Relaxed structures from a DFT study of BH2OC(CH3)(CHC(CH3)(O)) adsorbed on Mo(110)

They can include metastable forms and reference structures, such as a clean host or a free molecule. Learned potentials proposed many of the starting structures, and made any amorphous part.

A slab (BC5H9Mo64O2), relaxed in rev-vdW-DF2 with the first 32 atoms held:
81
Lattice="10.9074 0 0 -3.6358 10.2836 0 0 0 25" pbc="T T F"
Mo 0 0 6
Mo 2.727 0 6
Mo 5.454 0 6
Mo 8.181 0 6
Mo -0.909 2.571 6
Mo 1.818 2.571 6
Mo 4.545 2.571 6
Mo 7.272 2.571 6
Mo -1.818 5.142 6
Mo 0.909 5.142 6
Mo 3.636 5.142 6
Mo 6.363 5.142 6
Mo -2.727 7.713 6
Mo 0 7.713 6
Mo 2.727 7.713 6
Mo 5.454 7.713 6
Mo 0.909 1.285 8.226
Mo 3.636 1.285 8.226
Mo 6.363 1.285 8.226
Mo 9.089 1.285 8.226
Mo 0 3.856 8.226
Mo 2.727 3.856 8.226
Mo 5.454 3.856 8.226
Mo 8.181 3.856 8.226
Mo -0.909 6.427 8.226
Mo 1.818 6.427 8.226
Mo 4.545 6.427 8.226
Mo 7.272 6.427 8.226
Mo -1.818 8.998 8.226
Mo 0.909 8.998 8.226
Mo 3.636 8.998 8.226
Mo 6.363 8.998 8.226
Mo 9.987 2.544 10.447
Mo 1.802 2.558 10.447
Mo 6.364 5.141 10.445
Mo 5.457 7.736 10.434
Mo 5.454 -0.001 10.463
Mo 8.171 0.019 10.46
Mo 4.537 2.585 10.468
Mo 7.266 2.579 10.466
Mo -1.807 5.13 10.461
Mo 0.914 5.142 10.491
Mo 3.606 5.146 10.468
Mo -2.725 7.705 10.453
Mo 0.017 7.701 10.48
Mo 2.748 7.717 10.471
Mo -0.909 10.282 10.453
Mo 7.271 10.278 10.461
Mo 6.361 1.247 12.616
Mo 0.925 1.272 12.605
Mo 3.615 1.321 12.604
Mo 9.073 1.269 12.585
Mo 0 3.808 12.615
Mo 5.468 3.833 12.624
Mo 8.136 3.86 12.585
Mo 4.633 6.404 12.609
Mo 7.274 6.422 12.595
Mo -1.84 9.021 12.616
Mo 0.837 9.027 12.591
Mo 3.589 9.031 12.64
Mo 6.374 9.011 12.568
Mo 2.788 3.837 12.732
Mo -0.976 6.466 12.671
Mo 1.729 6.443 12.773
O 3.319 7.347 14.034
B 0.204 5.338 14.319
H -0.144 4.111 14.514
H -0.709 6.169 14.641
C 3.854 5.077 14.698
C 4.23 6.49 14.716
C 2.471 4.558 14.793
O 1.495 5.668 14.877
H 4.596 4.463 15.228
H 5.336 8.124 15.552
H 1.262 3.078 15.841
C 4.987 7.12 15.84
H 3.008 2.78 15.879
C 2.242 3.568 15.918
H 5.865 6.509 16.093
H 4.351 7.209 16.74
H 2.31 4.08 16.897

A slab (BC5H9Mo64O2), relaxed in rev-vdW-DF2 with the first 32 atoms held:
81
Lattice="10.9074 0 0 -3.6358 10.2836 0 0 0 25" pbc="T T F"
Mo 0 0 6
Mo 2.727 0 6
Mo 5.454 0 6
Mo 8.181 0 6
Mo -0.909 2.571 6
Mo 1.818 2.571 6
Mo 4.545 2.571 6
Mo 7.272 2.571 6
Mo -1.818 5.142 6
Mo 0.909 5.142 6
Mo 3.636 5.142 6
Mo 6.363 5.142 6
Mo -2.727 7.713 6
Mo 0 7.713 6
Mo 2.727 7.713 6
Mo 5.454 7.713 6
Mo 0.909 1.285 8.226
Mo 3.636 1.285 8.226
Mo 6.363 1.285 8.226
Mo 9.089 1.285 8.226
Mo 0 3.856 8.226
Mo 2.727 3.856 8.226
Mo 5.454 3.856 8.226
Mo 8.181 3.856 8.226
Mo -0.909 6.427 8.226
Mo 1.818 6.427 8.226
Mo 4.545 6.427 8.226
Mo 7.272 6.427 8.226
Mo -1.818 8.998 8.226
Mo 0.909 8.998 8.226
Mo 3.636 8.998 8.226
Mo 6.363 8.998 8.226
Mo 0.005 7.721 10.441
Mo 7.256 10.269 10.436
Mo 2.709 0.008 10.467
Mo 5.461 0.008 10.46
Mo 1.806 2.58 10.48
Mo 4.534 2.584 10.469
Mo 7.274 2.572 10.463
Mo 9.994 2.557 10.464
Mo -1.803 5.132 10.474
Mo 6.362 5.136 10.464
Mo 0.906 5.163 10.481
Mo 3.623 5.156 10.451
Mo -2.705 7.704 10.476
Mo 2.726 7.718 10.465
Mo 5.45 7.71 10.463
Mo 4.542 10.278 10.465
Mo 3.724 1.233 12.639
Mo 9.089 1.249 12.592
Mo 0.889 1.282 12.65
Mo 6.388 1.285 12.608
Mo 8.154 3.848 12.64
Mo 5.438 3.87 12.571
Mo 4.562 6.429 12.586
Mo 7.241 6.45 12.57
Mo 1.806 6.475 12.602
Mo -1.809 8.993 12.579
Mo 0.91 9.018 12.594
Mo 3.645 8.996 12.601
Mo 6.352 9.006 12.603
Mo -0.065 3.856 12.678
Mo 2.705 3.862 12.672
Mo -0.944 6.449 12.78
B 2.332 2.119 14.277
H 1.273 1.475 14.589
H 3.387 1.457 14.57
C 1.488 4.446 14.684
H 7.668 4.351 14.669
O -0.949 6.125 14.743
O 2.507 3.462 14.846
C -1.038 4.764 14.772
H 1.556 6.667 14.831
C 0.136 3.949 14.895
C 8.581 4.22 15.334
C 1.934 5.742 15.336
H 0.019 2.981 15.386
H 3.028 5.784 15.389
H 8.657 3.164 15.621
H 8.289 4.827 16.208
H 1.508 5.831 16.352

A slab (BC5H9Mo64O2), relaxed in rev-vdW-DF2 with the first 32 atoms held:
81
Lattice="10.9074 0 0 -3.6358 10.2836 0 0 0 25" pbc="T T F"
Mo 0 0 6
Mo 2.727 0 6
Mo 5.454 0 6
Mo 8.181 0 6
Mo -0.909 2.571 6
Mo 1.818 2.571 6
Mo 4.545 2.571 6
Mo 7.272 2.571 6
Mo -1.818 5.142 6
Mo 0.909 5.142 6
Mo 3.636 5.142 6
Mo 6.363 5.142 6
Mo -2.727 7.713 6
Mo 0 7.713 6
Mo 2.727 7.713 6
Mo 5.454 7.713 6
Mo 0.909 1.285 8.226
Mo 3.636 1.285 8.226
Mo 6.363 1.285 8.226
Mo 9.089 1.285 8.226
Mo 0 3.856 8.226
Mo 2.727 3.856 8.226
Mo 5.454 3.856 8.226
Mo 8.181 3.856 8.226
Mo -0.909 6.427 8.226
Mo 1.818 6.427 8.226
Mo 4.545 6.427 8.226
Mo 7.272 6.427 8.226
Mo -1.818 8.998 8.226
Mo 0.909 8.998 8.226
Mo 3.636 8.998 8.226
Mo 6.363 8.998 8.226
Mo 2.748 0.022 10.441
Mo 5.466 0.026 10.447
Mo 6.334 5.109 10.427
Mo 9.072 5.131 10.438
Mo -2.706 7.719 10.441
Mo -0.906 2.574 10.454
Mo 1.817 2.571 10.46
Mo 4.544 2.575 10.48
Mo 7.28 2.561 10.465
Mo 0.905 5.155 10.469
Mo 3.624 5.156 10.488
Mo -0.003 7.719 10.476
Mo 2.712 7.717 10.472
Mo 5.461 7.698 10.49
Mo -3.629 10.273 10.464
Mo 4.551 10.277 10.466
Mo 0.923 1.262 12.598
Mo 3.622 1.294 12.606
Mo 6.357 1.301 12.603
Mo 9.087 1.288 12.608
Mo 5.497 3.827 12.589
Mo 8.235 3.8 12.607
Mo 0.004 3.857 12.603
Mo 2.708 3.858 12.605
Mo 7.313 6.342 12.576
Mo -0.875 6.381 12.614
Mo 0.876 9.008 12.631
Mo 3.671 8.979 12.606
Mo 1.88 6.375 12.745
Mo 4.496 6.543 12.712
Mo -1.875 9.028 12.672
Mo 6.336 9.013 12.651
O 5.849 5.993 14.252
B 0.387 7.467 14.287
C 7.558 7.704 14.441
H 0.693 8.689 14.541
C 7.112 6.324 14.73
H 1.297 6.656 14.675
O -0.958 7.075 14.74
C -1.946 8.197 14.723
H 6.782 8.483 14.731
H 7.401 4.401 15.63
C 7.617 5.461 15.842
H 8.697 5.587 15.979
C -1.781 9.034 15.971
H -0.787 9.498 16.02
H -2.526 9.843 15.974
H 7.107 5.728 16.787
H -1.93 8.419 16.879

A slab (BC5H9Mo64O2), relaxed in rev-vdW-DF2 with the first 32 atoms held:
81
Lattice="10.9074 0 0 -3.6358 10.2836 0 0 0 25" pbc="T T F"
Mo 0 0 6
Mo 2.727 0 6
Mo 5.454 0 6
Mo 8.181 0 6
Mo -0.909 2.571 6
Mo 1.818 2.571 6
Mo 4.545 2.571 6
Mo 7.272 2.571 6
Mo -1.818 5.142 6
Mo 0.909 5.142 6
Mo 3.636 5.142 6
Mo 6.363 5.142 6
Mo -2.727 7.713 6
Mo 0 7.713 6
Mo 2.727 7.713 6
Mo 5.454 7.713 6
Mo 0.909 1.285 8.226
Mo 3.636 1.285 8.226
Mo 6.363 1.285 8.226
Mo 9.089 1.285 8.226
Mo 0 3.856 8.226
Mo 2.727 3.856 8.226
Mo 5.454 3.856 8.226
Mo 8.181 3.856 8.226
Mo -0.909 6.427 8.226
Mo 1.818 6.427 8.226
Mo 4.545 6.427 8.226
Mo 7.272 6.427 8.226
Mo -1.818 8.998 8.226
Mo 0.909 8.998 8.226
Mo 3.636 8.998 8.226
Mo 6.363 8.998 8.226
Mo 5.465 0.003 10.449
Mo 9.083 5.146 10.447
Mo 2.718 7.721 10.444
Mo 0.027 0.026 10.459
Mo 2.746 0.018 10.462
Mo -0.898 2.561 10.461
Mo 1.838 2.593 10.451
Mo 4.554 2.557 10.465
Mo 7.264 2.57 10.463
Mo 0.907 5.145 10.451
Mo 3.633 5.119 10.465
Mo 6.356 5.131 10.469
Mo -2.734 7.734 10.477
Mo -0.012 7.723 10.46
Mo 5.463 7.699 10.464
Mo 4.566 10.269 10.492
Mo 0.898 1.244 12.644
Mo 3.666 1.289 12.587
Mo 6.377 1.277 12.619
Mo 9.031 1.303 12.641
Mo 2.704 3.822 12.577
Mo 8.257 3.795 12.595
Mo -0.003 3.858 12.591
Mo -0.87 6.4 12.587
Mo 1.786 6.42 12.613
Mo 7.32 6.365 12.612
Mo 4.414 6.467 12.584
Mo 0.905 8.999 12.6
Mo 3.565 9.008 12.614
Mo 5.522 3.893 12.701
Mo 6.317 8.879 12.742
Mo -1.783 8.976 12.706
O 10.38 0.469 14.123
B 5.761 5.703 14.269
H 4.612 6.264 14.471
C -3.033 8.727 14.589
C -2.942 10.186 14.604
H 5.77 4.497 14.673
O 6.846 6.569 14.758
C 6.569 8.026 14.772
H -2.152 8.179 14.987
H 1.388 1.72 15.568
C 1.294 0.643 15.774
H 4.737 7.921 15.921
H 2.296 0.245 15.986
C 5.723 8.406 15.961
H 5.561 9.493 15.972
H 0.662 0.509 16.671
H 6.223 8.113 16.902

A slab (BC5H9Mo64O2), relaxed in rev-vdW-DF2 with the first 32 atoms held:
81
Lattice="10.9074 0 0 -3.6358 10.2836 0 0 0 25" pbc="T T F"
Mo 0 0 6
Mo 2.727 0 6
Mo 5.454 0 6
Mo 8.181 0 6
Mo -0.909 2.571 6
Mo 1.818 2.571 6
Mo 4.545 2.571 6
Mo 7.272 2.571 6
Mo -1.818 5.142 6
Mo 0.909 5.142 6
Mo 3.636 5.142 6
Mo 6.363 5.142 6
Mo -2.727 7.713 6
Mo 0 7.713 6
Mo 2.727 7.713 6
Mo 5.454 7.713 6
Mo 0.909 1.285 8.226
Mo 3.636 1.285 8.226
Mo 6.363 1.285 8.226
Mo 9.089 1.285 8.226
Mo 0 3.856 8.226
Mo 2.727 3.856 8.226
Mo 5.454 3.856 8.226
Mo 8.181 3.856 8.226
Mo -0.909 6.427 8.226
Mo 1.818 6.427 8.226
Mo 4.545 6.427 8.226
Mo 7.272 6.427 8.226
Mo -1.818 8.998 8.226
Mo 0.909 8.998 8.226
Mo 3.636 8.998 8.226
Mo 6.363 8.998 8.226
Mo 2.717 0.006 10.446
Mo 4.548 2.572 10.444
Mo 8.161 7.719 10.447
Mo 4.531 10.24 10.441
Mo 5.438 -0.001 10.46
Mo 10.883 0.009 10.476
Mo 1.81 2.575 10.463
Mo 7.262 2.552 10.452
Mo 9.982 2.573 10.456
Mo 3.64 5.144 10.48
Mo 6.389 5.127 10.481
Mo 9.092 5.13 10.483
Mo 0.917 5.163 10.461
Mo 0.016 7.718 10.466
Mo 2.737 7.716 10.471
Mo 5.465 7.699 10.462
Mo 3.654 1.303 12.588
Mo 6.299 1.303 12.59
Mo 9.033 1.304 12.629
Mo 2.795 3.83 12.588
Mo 0.071 3.881 12.586
Mo 5.492 3.856 12.606
Mo 4.557 6.428 12.618
Mo -1.013 6.534 12.604
Mo 7.239 6.478 12.627
Mo -1.828 9.029 12.587
Mo 0.89 9.006 12.591
Mo 3.59 8.973 12.554
Mo 0.919 1.297 12.66
Mo 1.825 6.353 12.696
Mo 6.442 9.016 12.698
Mo 8.239 3.841 12.798
O 9.463 0.067 14.348
B 0.231 5.521 14.259
C 10.119 1.311 14.52
H -0.704 6.372 14.496
H 1.436 0.884 14.65
C 9.104 2.378 14.747
H 1.364 5.95 14.653
C 9.353 3.823 14.79
O -0.122 4.172 14.752
C 0.531 1.261 15.244
H 8.245 2.049 15.342
H 0.8 2.237 15.661
H 8.65 5.661 15.733
H 7.581 4.258 15.931
C 8.633 4.575 15.891
H 0.464 0.499 16.039
H 9.103 4.349 16.867
